Relaxed crystal structures

Na4SiO4 (P-1), relaxed in r2SCAN:
{"group": "P-1", "cell": {"a": 5.554, "b": 5.562, "c": 8.386, "alpha": 71.82, "beta": 80.84, "gamma": 67.52}, "sites": [["Na", "2i", 0.2315, 0.4826, 0.0622], ["Na", "2i", 0.2366, 0.5968, 0.6699], ["Na", "2i", 0.2565, 0.2356, 0.4813], ["Na", "2i", 0.2666, 0.0457, 0.8901], ["Si", "2i", 0.2243, 0.843, 0.252], ["O", "2i", 0.0419, 0.15, 0.148], ["O", "2i", 0.0415, 0.6534, 0.3061], ["O", "2i", 0.3539, 0.8464, 0.4129], ["O", "2i", 0.4638, 0.709, 0.1254]]}

Na2BeSiO4 (I-4), relaxed in r2SCAN:
{"group": "I-4", "cell": {"a": 4.863, "c": 7.104}, "sites": [["Si", "2a", 0, 0, 0], ["Be", "2c", 0, 0.5, 0.25], ["Na", "2b", 0, 0, 0.5], ["Na", "2d", 0, 0.5, 0.75], ["O", "8g", 0.1339, 0.2471, 0.126]]}

Na2BeSiO4 (C2221), relaxed in r2SCAN:
{"group": "C222_1", "cell": {"a": 7.051, "b": 7.023, "c": 6.903}, "sites": [["Si", "4a", 0.3041, 0, 0], ["Be", "4b", 0, 0.1986, 0.25], ["Na", "4a", 0.7274, 0, 0], ["Na", "4b", 0, 0.7873, 0.25], ["O", "8c", 0.1791, 0.0577, 0.1894], ["O", "8c", 0.4413, 0.1796, 0.943]]}

Na2BeSiO4 (Pmn21), relaxed in r2SCAN:
{"group": "Pmn2_1", "cell": {"a": 5.732, "b": 5.962, "c": 5.019}, "sites": [["Na", "4b", 0.2478, 0.3275, 0.93], ["Be", "2a", 0.5, 0.8587, -0.0512], ["Si", "2a", 0, 0.8565, -0.0525], ["O", "4b", 0.2411, 0.7082, 0.8932], ["O", "2a", 0, 0.0771, 0.7598], ["O", "2a", 0.5, 0.0744, 0.7602]]}

Li2BeSiO4 (Pmn21), relaxed in r2SCAN:
{"group": "Pmn2_1", "cell": {"a": 5.611, "b": 5.299, "c": 4.685}, "sites": [["Li", "4b", 0.2489, 0.3352, 0.93], ["Be", "2a", 0.5, 0.8448, -0.058], ["Si", "2a", 0, 0.8476, -0.0591], ["O", "4b", 0.2445, 0.6945, 0.8504], ["O", "2a", 0, 0.1242, 0.789], ["O", "2a", 0.5, 0.1221, 0.788]]}

Na2BeSiO4 (I-4), relaxed in r2SCANh:
{"group": "I-4", "cell": {"a": 4.852, "c": 7.084}, "sites": [["Si", "2a", 0, 0, 0], ["Be", "2c", 0, 0.5, 0.25], ["Na", "2b", 0, 0, 0.5], ["Na", "2d", 0, 0.5, 0.75], ["O", "8g", 0.134, 0.247, 0.126]]}
